Relaxed structures from a DFT study of W on Si's site in SiC (P63mc); 4H polytype, on the quasi-cubic site of Si

They can include metastable forms, forms that only their symmetry keeps from distorting, and reference structures, such as a clean host or a free molecule. Many lattices were held, and may come from another functional. Learned potentials proposed many of the starting structures, and made any amorphous part.

A supercell with the defect (80 C, 79 Si and 1 W atoms, charge +1, net moment 1 μB), relaxed in HSE06:
160
Lattice="-6.1558 10.6622 0 7.6948 -2.6655 -10.0772 -12.3116 -5.3311 0" pbc="T T T"
Si -1.537 -2.662 -10.076
Si 1.542 -2.662 -10.074
Si -3.076 0.001 -10.076
Si -3.071 5.331 -10.073
C -6.155 -5.341 -8.194
C -3.078 -5.331 -8.187
C -7.696 -2.666 -8.155
C -4.609 -2.663 -8.192
C -1.536 -2.665 -8.188
C 1.539 -2.667 -8.187
C 4.617 -2.667 -8.189
C -9.242 0.006 -8.193
C -6.151 0.006 -8.191
C -3.078 0.001 -8.186
C -0.001 0 -8.188
C 3.075 -0.013 -8.202
C -10.775 2.664 -8.192
C -7.696 2.667 -8.187
C -4.617 2.669 -8.188
C -1.543 2.667 -8.19
C 1.524 2.67 -8.203
C -6.155 5.332 -8.189
C -3.076 5.331 -8.186
C -0.002 5.331 -8.189
Si -4.614 -6.227 -7.561
Si -6.13 -3.572 -7.594
Si -3.07 -3.556 -7.56
Si 0.001 -3.556 -7.559
Si -7.697 -0.856 -7.592
Si -4.615 -0.887 -7.563
Si -1.54 -0.889 -7.559
Si 1.533 -0.895 -7.562
Si 4.614 -0.895 -7.563
Si -9.239 1.784 -7.561
Si -6.154 1.786 -7.56
Si -3.081 1.779 -7.559
Si -0.011 1.776 -7.564
Si 3.041 1.756 -7.605
Si -7.693 4.444 -7.558
Si -4.616 4.445 -7.558
Si -1.541 4.442 -7.558
Si 1.532 4.443 -7.563
Si -3.079 7.106 -7.558
Si -0.002 7.107 -7.56
C -7.7 -6.229 -5.664
C -9.328 -3.607 -5.721
C -6.059 -3.637 -5.686
C -3.061 -3.558 -5.664
C -10.783 -0.889 -5.663
C -4.622 -0.891 -5.665
C -1.542 -0.891 -5.663
C 1.527 -0.905 -5.666
C -7.72 -0.76 -5.687
C -12.315 1.775 -5.662
C -9.244 1.799 -5.664
C -6.151 1.796 -5.663
C -3.086 1.778 -5.663
C -0.021 1.774 -5.666
C -10.761 4.424 -5.665
C -7.693 4.444 -5.663
C -4.617 4.447 -5.662
C -1.545 4.441 -5.662
C -6.156 7.104 -5.663
C -3.081 7.105 -5.662
W -7.678 -2.654 -5.117
Si -6.142 -5.394 -5.025
Si -4.569 -2.659 -5.03
Si -1.527 -2.665 -5.038
Si -9.281 0.045 -5.025
Si -6.125 0.042 -5.029
Si -3.073 0.004 -5.039
Si -0.006 -0.002 -5.04
Si 3.06 -0.041 -5.034
Si -10.779 2.663 -5.034
Si -7.697 2.674 -5.037
Si -4.611 2.679 -5.037
Si -1.552 2.668 -5.039
Si 1.495 2.67 -5.034
Si -9.228 5.327 -5.038
Si -6.155 5.331 -5.039
Si -3.08 5.332 -5.039
Si -0.013 5.332 -5.038
Si -4.619 7.986 -5.038
Si -1.543 7.985 -5.038
C -9.236 -5.332 -3.151
C -10.774 -2.668 -3.151
C -3.077 0 -3.151
C 0.001 0 -3.151
C -9.234 5.33 -3.151
C -7.69 7.997 -3.151
C -7.67 -2.652 -3.106
C -4.607 -2.665 -3.147
C -12.314 0 -3.147
C -9.24 0.005 -3.143
C -6.151 0.009 -3.148
C -13.851 2.664 -3.147
C -10.775 2.665 -3.146
C -7.696 2.666 -3.15
C -4.615 2.67 -3.148
C -1.541 2.665 -3.148
C -12.311 5.324 -3.144
C -6.156 5.331 -3.149
C -3.078 5.331 -3.148
C -4.616 7.994 -3.148
Si -7.695 -4.464 -2.509
Si -10.776 -4.445 -2.518
Si -12.317 -1.775 -2.518
Si -9.254 -1.765 -2.508
Si -6.12 -1.757 -2.496
Si -3.066 -1.775 -2.516
Si -13.853 0.887 -2.517
Si -10.779 0.894 -2.512
Si -7.694 0.895 -2.516
Si -4.608 0.897 -2.518
Si -1.537 0.889 -2.521
Si -15.39 3.548 -2.517
Si -12.311 3.547 -2.512
Si -9.234 3.554 -2.518
Si -6.156 3.556 -2.521
Si -3.077 3.558 -2.518
Si -10.767 6.218 -2.516
Si -7.694 6.22 -2.522
Si -4.616 6.218 -2.519
Si -6.154 8.884 -2.521
C -10.771 -4.442 -0.624
C -12.31 -1.777 -0.623
C -9.233 -1.775 -0.619
C -6.145 -1.772 -0.611
C -13.85 0.889 -0.617
C -10.771 0.891 -0.62
C -7.692 0.888 -0.623
C -4.613 0.887 -0.626
C -1.538 0.887 -0.626
C -15.388 3.555 -0.623
C -12.309 3.554 -0.62
C -9.233 3.555 -0.623
C -6.156 3.554 -0.626
C -3.076 3.556 -0.618
C -13.849 6.219 -0.62
C -10.772 6.222 -0.624
C -7.698 6.222 -0.628
C -4.615 6.219 -0.619
C -9.23 8.886 -0.623
C -6.156 8.886 -0.626
Si -10.774 -2.668 0.001
Si -7.691 -2.664 0
Si -12.308 0 -0.007
Si -3.077 -0.002 -0.002
Si -0.001 -0.002 -0.004
Si -13.848 2.668 -0.006
Si -7.695 2.666 -0.002
Si -4.619 2.66 -0.012
Si -1.538 2.66 -0.009
Si -15.392 5.331 0
Si -12.308 5.331 0.001
Si -9.235 5.331 -0.003
Si -6.164 5.332 -0.013
Si -3.078 5.331 -0.002
Si -7.695 7.996 -0.003
Si -4.621 7.999 -0.008
